Relaxed structures from a DFT study of As on C's site at the Lomer edge dislocation in C (Fd-3m)

They can include metastable forms and reference structures, such as a clean host or a free molecule. Learned potentials proposed many of the starting structures, and made any amorphous part.

The defect in the perfect supercell (AsC575, net moment 1 μB), relaxed in r2SCAN:
576
Lattice="13.0796 -12.3316 0 13.0796 12.3316 0 0 0 10.0687" pbc="T T T"
C 13.08 -10.788 -0.001
C 14.531 -10.277 0.001
C 10.173 -8.73 -0.001
C 14.529 -8.737 0.002
C 11.625 -8.218 0
C 15.979 -8.226 0.003
C 11.623 -6.678 0.001
C 15.973 -6.684 0.006
C 8.719 -6.164 -0.001
C 13.075 -6.165 0.002
C 17.42 -6.175 0.01
C 8.719 -4.623 0
C 13.072 -4.624 0.003
C 17.395 -4.626 0.024
C 5.815 -4.109 -0.001
C 10.171 -4.11 0.001
C 14.522 -4.111 0.004
C 18.831 -4.118 0.026
C 5.814 -2.569 -0.001
C 10.171 -2.57 0.001
C 14.526 -2.569 0.003
C 18.877 -2.558 0
C 23.257 -2.562 0.005
C 7.267 -2.056 0
C 11.624 -2.057 0.001
C 15.979 -2.053 0.003
C 20.332 -1.996 0.017
C 2.907 -0.515 -0.001
C 7.267 -0.515 0.001
C 11.626 -0.517 0.001
C 15.982 -0.511 0.001
C 20.332 -0.473 0.014
C 4.36 -0.002 0.001
C 8.72 -0.003 0.001
C 13.079 -0.002 0.001
C 17.435 0.006 0
C 21.801 0.019 0.002
C 4.358 1.538 0.001
C 8.721 1.537 0.002
C 13.081 1.539 0.001
C 17.437 1.547 -0.001
C 21.799 1.554 0
C 10.176 2.048 0.001
C 5.812 2.05 0.003
C 14.534 2.054 0
C 18.889 2.065 -0.001
C 5.808 3.589 0.004
C 10.18 3.586 0.004
C 14.536 3.596 0
C 7.265 4.101 0.005
C 11.633 4.103 0.002
C 15.988 4.111 -0.001
C 7.259 5.639 0.014
C 11.637 5.643 0.003
C 8.746 6.116 0.038
C 13.088 6.162 0
C 13.091 7.704 0.001
C 10.225 8.208 0.035
C 8.828 7.621 0.175
C 12.353 -10.274 1.258
C 12.351 -8.734 1.259
C 16.709 -8.738 1.262
C 9.445 -8.217 1.258
C 13.803 -8.222 1.26
C 9.445 -6.677 1.258
C 13.8 -6.68 1.262
C 18.157 -6.685 1.265
C 6.54 -6.163 1.257
C 10.897 -6.164 1.259
C 15.249 -6.168 1.264
C 6.541 -4.623 1.258
C 10.896 -4.624 1.26
C 15.243 -4.625 1.267
C 19.611 -4.635 1.269
C 7.993 -4.11 1.258
C 12.347 -4.111 1.261
C 16.687 -4.112 1.271
C 21.083 -4.121 1.31
C 3.636 -2.569 1.257
C 7.993 -2.569 1.259
C 12.35 -2.57 1.26
C 16.702 -2.567 1.262
C 21.078 -2.563 1.26
C 5.088 -2.055 1.258
C 9.445 -2.056 1.259
C 13.802 -2.056 1.26
C 18.158 -2.05 1.261
C 22.53 -2.05 1.26
C 0.729 -0.513 1.258
C 5.087 -0.515 1.259
C 9.447 -0.516 1.26
C 13.804 -0.515 1.259
C 18.16 -0.506 1.26
C 22.527 -0.506 1.258
C 2.181 0 1.258
C 6.54 -0.002 1.26
C 10.9 -0.004 1.26
C 15.257 0.001 1.259
C 19.611 0.022 1.265
C 23.981 0.004 1.257
C 2.179 1.541 1.259
C 6.54 1.537 1.261
C 10.902 1.535 1.26
C 15.259 1.542 1.258
C 23.98 1.546 1.257
C 19.615 1.556 1.262
C 7.994 2.049 1.261
C 3.632 2.053 1.26
C 12.356 2.051 1.26
C 16.712 2.058 1.258
C 21.071 2.064 1.258
C 7.995 3.587 1.264
C 12.358 3.591 1.26
C 16.714 3.599 1.258
C 21.072 3.603 1.258
C 5.082 4.105 1.263
C 9.457 4.087 1.271
C 13.811 4.108 1.259
C 18.166 4.115 1.257
C 9.463 5.612 1.28
C 13.813 5.649 1.259
C 18.168 5.655 1.257
C 6.534 6.156 1.268
C 10.916 6.152 1.267
C 15.265 6.165 1.257
C 10.939 7.701 1.277
C 15.267 7.707 1.257
C 12.376 8.218 1.267
C 16.717 8.222 1.257
C 12.361 9.763 1.259
C 13.812 10.277 1.257
C 13.079 -10.789 2.516
C 14.532 -10.276 2.518
C 10.172 -8.732 2.516
C 14.53 -8.735 2.518
C 11.624 -8.22 2.517
C 15.982 -8.223 2.52
C 7.266 -6.676 2.516
C 11.622 -6.679 2.518
C 15.979 -6.681 2.521
C 8.718 -6.163 2.517
C 13.074 -6.166 2.519
C 17.433 -6.168 2.522
C 8.718 -4.623 2.517
C 13.072 -4.625 2.521
C 17.43 -4.627 2.522
C 5.815 -4.109 2.516
C 10.17 -4.11 2.518
C 14.522 -4.111 2.522
C 18.887 -4.112 2.523
C 5.814 -2.569 2.517
C 10.171 -2.57 2.518
C 14.527 -2.569 2.519
C 18.89 -2.568 2.517
C 23.259 -2.568 2.517
C 2.91 -2.055 2.516
C 7.267 -2.056 2.518
C 11.624 -2.057 2.518
C 15.98 -2.053 2.52
C 20.344 -2.051 2.517
C 2.908 -0.514 2.517
C 7.267 -0.516 2.518
C 11.626 -0.517 2.518
C 15.983 -0.512 2.518
C 20.344 -0.506 2.516
C 24.708 -0.512 2.515
C 0.002 0.001 2.516
C 4.361 -0.001 2.518
C 8.72 -0.004 2.519
C 13.079 -0.002 2.518
C 17.435 0.004 2.518
C 21.799 0.006 2.515
C 4.359 1.54 2.518
C 8.722 1.535 2.52
C 13.082 1.538 2.518
C 17.437 1.546 2.517
C 21.799 1.547 2.515
C 10.178 2.044 2.521
C 5.813 2.052 2.519
C 14.534 2.054 2.517
C 18.89 2.065 2.518
C 23.252 2.059 2.516
C 5.812 3.592 2.521
C 10.181 3.579 2.523
C 14.537 3.595 2.517
C 18.891 3.604 2.517
C 7.267 4.103 2.521
C 11.634 4.101 2.521
C 15.988 4.111 2.516
C 20.345 4.116 2.516
C 7.267 5.643 2.524
C 11.639 5.642 2.521
C 15.991 5.653 2.516
C 8.725 6.151 2.528
C 13.091 6.162 2.518
C 17.442 6.168 2.515
C 8.726 7.7 2.546
C 13.097 7.706 2.519
C 17.443 7.709 2.515
C 10.186 8.219 2.524
C 14.544 8.221 2.517
C 14.539 9.763 2.516
C 11.632 10.277 2.515
C 12.352 -10.275 3.775
C 12.351 -8.734 3.775
C 16.711 -8.736 3.778
C 9.445 -8.218 3.774
C 13.803 -8.221 3.776
C 9.444 -6.677 3.775
C 13.801 -6.68 3.777
C 18.163 -6.683 3.779
C 6.54 -6.162 3.774
C 10.896 -6.165 3.776
C 15.254 -6.167 3.778
C 6.54 -4.622 3.775
C 10.895 -4.624 3.777
C 15.252 -4.625 3.778
C 19.617 -4.627 3.778
C 7.992 -4.11 3.776
C 12.346 -4.111 3.777
C 16.706 -4.111 3.778
C 21.077 -4.114 3.776
C 3.637 -2.568 3.775
C 7.993 -2.569 3.776
C 12.349 -2.57 3.777
C 16.708 -2.568 3.777
C 21.075 -2.566 3.773
C 5.088 -2.055 3.775
C 9.445 -2.057 3.777
C 13.802 -2.056 3.777
C 18.163 -2.054 3.776
C 22.53 -2.052 3.772
C 0.729 -0.513 3.774
C 5.088 -0.514 3.776
C 9.447 -0.517 3.777
C 13.804 -0.515 3.776
C 18.163 -0.51 3.775
C 22.527 -0.51 3.772
C 2.182 0 3.775
C 6.54 -0.002 3.777
C 10.901 -0.006 3.777
C 15.257 0.001 3.776
C 19.617 0.006 3.773
C 23.981 0.003 3.773
C 2.18 1.541 3.776
C 6.54 1.538 3.778
C 10.903 1.532 3.777
C 15.259 1.542 3.776
C 19.617 1.549 3.773
C 23.979 1.544 3.773
C 7.995 2.05 3.778
C 12.357 2.049 3.777
C 3.633 2.054 3.777
C 16.712 2.058 3.775
C 21.072 2.061 3.773
C 7.995 3.589 3.779
C 12.36 3.589 3.776
C 16.714 3.599 3.774
C 21.071 3.602 3.774
C 5.085 4.107 3.778
C 9.453 4.097 3.778
C 13.812 4.107 3.775
C 18.166 4.117 3.774
C 9.454 5.639 3.777
C 13.816 5.649 3.774
C 18.167 5.656 3.774
C 6.538 6.161 3.779
C 10.909 6.159 3.776
C 15.267 6.165 3.774
C 10.914 7.705 3.774
C 15.271 7.708 3.774
C 12.367 8.22 3.773
C 16.719 8.222 3.774
C 12.361 9.763 3.773
C 13.812 10.277 3.773
C 13.08 -10.789 5.033
C 14.532 -10.276 5.034
C 10.172 -8.732 5.033
C 14.53 -8.735 5.035
C 11.624 -8.22 5.034
C 15.983 -8.223 5.035
C 7.266 -6.676 5.033
C 11.623 -6.679 5.034
C 15.981 -6.681 5.036
C 8.718 -6.163 5.034
C 13.074 -6.166 5.035
C 17.434 -6.168 5.036
C 8.718 -4.623 5.034
C 13.072 -4.625 5.034
C 17.431 -4.626 5.035
C 5.815 -4.109 5.034
C 10.17 -4.11 5.035
C 14.523 -4.111 5.034
C 18.888 -4.111 5.035
C 5.814 -2.569 5.034
C 10.171 -2.57 5.035
C 14.527 -2.569 5.034
C 18.891 -2.568 5.035
C 23.261 -2.566 5.027
C 2.91 -2.054 5.033
C 7.267 -2.056 5.035
C 11.624 -2.057 5.035
C 15.981 -2.053 5.034
C 20.345 -2.049 5.029
C 2.909 -0.514 5.034
C 7.267 -0.516 5.035
C 11.626 -0.517 5.036
C 15.983 -0.512 5.034
C 20.345 -0.504 5.029
C 24.709 -0.511 5.031
C 0.002 0.002 5.032
C 4.361 -0.001 5.034
C 8.72 -0.004 5.035
C 13.079 -0.002 5.035
C 17.435 0.004 5.032
C 21.799 0.007 5.029
C 4.36 1.54 5.035
C 8.722 1.536 5.035
C 13.082 1.538 5.035
C 17.438 1.546 5.032
C 21.798 1.548 5.03
C 10.178 2.045 5.034
C 5.813 2.052 5.036
C 14.534 2.054 5.034
C 18.89 2.066 5.029
C 23.252 2.06 5.032
C 5.812 3.593 5.036
C 10.181 3.581 5.032
C 14.537 3.595 5.034
C 18.891 3.604 5.031
C 7.268 4.104 5.036
C 11.634 4.102 5.033
C 15.989 4.112 5.033
C 20.345 4.116 5.032
C 7.268 5.645 5.034
C 11.64 5.644 5.03
C 15.991 5.653 5.033
C 8.726 6.154 5.027
C 13.091 6.162 5.03
C 17.442 6.168 5.033
C 8.729 7.704 5.005
C 13.099 7.706 5.027
C 17.443 7.709 5.033
C 10.189 8.221 5.023
C 14.545 8.221 5.03
C 14.539 9.763 5.032
C 11.633 10.279 5.03
C 21.086 -4.117 6.241
C 12.353 -10.274 6.291
C 12.351 -8.733 6.292
C 16.71 -8.737 6.294
C 9.445 -8.217 6.291
C 13.803 -8.221 6.293
C 9.445 -6.677 6.292
C 13.8 -6.68 6.293
C 18.16 -6.684 6.294
C 6.54 -6.163 6.292
C 10.897 -6.164 6.293
C 15.251 -6.167 6.293
C 6.541 -4.622 6.292
C 10.897 -4.624 6.293
C 15.244 -4.625 6.289
C 19.615 -4.632 6.292
C 7.993 -4.11 6.293
C 12.348 -4.111 6.293
C 16.689 -4.111 6.287
C 3.636 -2.568 6.292
C 7.993 -2.569 6.293
C 12.35 -2.57 6.294
C 16.703 -2.567 6.292
C 21.08 -2.558 6.283
C 5.088 -2.055 6.293
C 9.446 -2.056 6.294
C 13.802 -2.055 6.294
C 18.158 -2.05 6.29
C 22.533 -2.047 6.284
C 0.73 -0.512 6.29
C 5.087 -0.515 6.293
C 9.447 -0.516 6.294
C 13.805 -0.515 6.294
C 18.16 -0.505 6.29
C 22.528 -0.503 6.286
C 2.182 0 6.292
C 6.54 -0.002 6.294
C 10.9 -0.004 6.294
C 15.257 0.001 6.293
C 19.612 0.024 6.281
C 23.982 0.006 6.289
C 2.18 1.541 6.293
C 6.54 1.538 6.294
C 10.903 1.535 6.294
C 15.259 1.542 6.293
C 23.98 1.547 6.29
C 19.614 1.557 6.284
C 7.994 2.05 6.294
C 3.632 2.054 6.293
C 12.356 2.051 6.294
C 16.712 2.059 6.291
C 21.071 2.066 6.288
C 7.996 3.589 6.293
C 12.359 3.592 6.292
C 16.714 3.599 6.291
C 21.071 3.604 6.29
C 5.084 4.106 6.294
C 9.457 4.09 6.285
C 13.811 4.108 6.292
C 18.166 4.116 6.29
C 9.466 5.617 6.274
C 13.814 5.65 6.291
C 18.167 5.655 6.291
C 6.536 6.16 6.292
C 10.919 6.155 6.284
C 15.265 6.166 6.291
C 10.943 7.705 6.271
C 15.267 7.707 6.291
C 12.379 8.22 6.28
C 16.717 8.222 6.292
C 12.363 9.764 6.287
C 13.812 10.278 6.29
C 8.837 7.634 7.375
C 13.08 -10.788 7.55
C 10.173 -8.729 7.549
C 17.422 -6.174 7.55
C 17.396 -4.625 7.538
C 18.832 -4.118 7.534
C 23.262 -2.558 7.538
C 20.332 -1.995 7.526
C 20.332 -0.471 7.528
C 24.711 -0.507 7.547
C 0.003 0.002 7.549
C 17.435 0.006 7.549
C 21.801 0.021 7.542
C 17.437 1.548 7.549
C 21.799 1.555 7.546
C 18.889 2.066 7.547
C 23.254 2.064 7.548
C 18.891 3.604 7.549
C 20.345 4.116 7.549
C 7.262 5.645 7.547
C 11.639 5.645 7.548
C 8.749 6.121 7.516
C 13.089 6.162 7.549
C 13.092 7.705 7.547
C 10.229 8.213 7.513
C 14.54 8.221 7.55
C 14.537 9.763 7.55
C 11.634 10.281 7.546
C 14.532 -10.277 7.551
C 14.529 -8.736 7.551
C 11.625 -8.218 7.551
C 15.98 -8.226 7.552
C 7.266 -6.676 7.55
C 11.623 -6.678 7.551
C 15.975 -6.684 7.552
C 8.719 -6.163 7.551
C 13.075 -6.165 7.552
C 8.719 -4.623 7.551
C 13.073 -4.624 7.552
C 5.815 -4.109 7.551
C 10.171 -4.11 7.552
C 14.523 -4.11 7.552
C 5.814 -2.569 7.551
C 10.172 -2.57 7.552
C 14.526 -2.569 7.553
C 18.877 -2.558 7.552
C 2.909 -2.055 7.55
C 7.267 -2.056 7.552
C 11.624 -2.057 7.553
C 15.979 -2.053 7.552
C 2.908 -0.514 7.551
C 7.267 -0.515 7.552
C 11.626 -0.517 7.553
C 15.982 -0.511 7.551
C 4.36 -0.001 7.551
C 8.72 -0.003 7.553
C 13.079 -0.002 7.552
C 4.359 1.539 7.552
C 8.721 1.538 7.553
C 13.081 1.539 7.552
C 10.177 2.048 7.553
C 5.813 2.051 7.553
C 14.534 2.055 7.551
C 5.809 3.59 7.553
C 10.18 3.587 7.551
C 14.536 3.596 7.551
C 7.266 4.104 7.553
C 11.633 4.104 7.551
C 15.988 4.112 7.55
C 15.99 5.653 7.55
C 17.442 6.168 7.55
C 17.442 7.709 7.551
C 12.355 -10.27 8.809
C 12.353 -8.731 8.81
C 16.703 -8.746 8.812
C 9.445 -8.217 8.809
C 13.804 -8.22 8.811
C 9.445 -6.677 8.809
C 13.801 -6.68 8.811
C 18.136 -6.712 8.815
C 6.54 -6.163 8.809
C 10.897 -6.164 8.81
C 15.251 -6.167 8.813
C 19.404 -4.697 8.819
C 6.541 -4.623 8.809
C 10.897 -4.624 8.811
C 15.245 -4.624 8.813
C 7.993 -4.11 8.81
C 12.348 -4.111 8.811
C 16.689 -4.109 8.814
As 21.067 -4.107 8.81
C 3.636 -2.569 8.809
C 7.993 -2.569 8.81
C 12.35 -2.57 8.811
C 16.701 -2.566 8.812
C 21.07 -2.342 8.802
C 5.088 -2.055 8.81
C 9.446 -2.056 8.811
C 13.802 -2.056 8.812
C 18.153 -2.046 8.81
C 22.551 -1.996 8.806
C 0.728 -0.514 8.808
C 5.087 -0.515 8.81
C 9.447 -0.516 8.811
C 13.805 -0.515 8.811
C 18.159 -0.504 8.808
C 22.546 -0.475 8.805
C 2.18 -0.001 8.809
C 6.54 -0.002 8.811
C 10.9 -0.003 8.811
C 15.257 0.001 8.81
C 19.61 0.021 8.807
C 23.99 0.02 8.807
C 2.178 1.538 8.81
C 6.54 1.539 8.812
C 10.902 1.536 8.811
C 15.259 1.542 8.81
C 19.615 1.555 8.807
C 23.985 1.554 8.808
C 3.629 2.049 8.811
C 7.994 2.051 8.812
C 12.355 2.051 8.81
C 16.712 2.059 8.809
C 21.071 2.064 8.807
C 7.995 3.593 8.812
C 12.358 3.592 8.81
C 16.713 3.599 8.809
C 21.072 3.603 8.808
C 5.071 4.092 8.813
C 9.453 4.1 8.811
C 13.81 4.108 8.81
C 18.166 4.115 8.809
C 9.464 5.638 8.811
C 13.813 5.649 8.809
C 18.167 5.655 8.809
C 6.492 6.122 8.815
C 10.913 6.156 8.81
C 15.264 6.165 8.809
C 10.918 7.695 8.809
C 15.265 7.707 8.809
C 12.365 8.219 8.809
C 16.716 8.222 8.809
C 12.357 9.762 8.807
C 13.809 10.276 8.808
C 7.266 -6.676 10.068
C 2.909 -2.055 10.067
C 24.71 -0.508 10.067
C 0.003 0.002 10.067
C 23.254 2.063 10.067
C 18.891 3.603 10.068
C 20.345 4.115 10.067
C 15.99 5.652 10.068
C 17.442 6.168 10.067
C 17.442 7.709 10.067
C 14.54 8.22 10.067
C 14.537 9.762 10.067
C 11.632 10.279 10.067
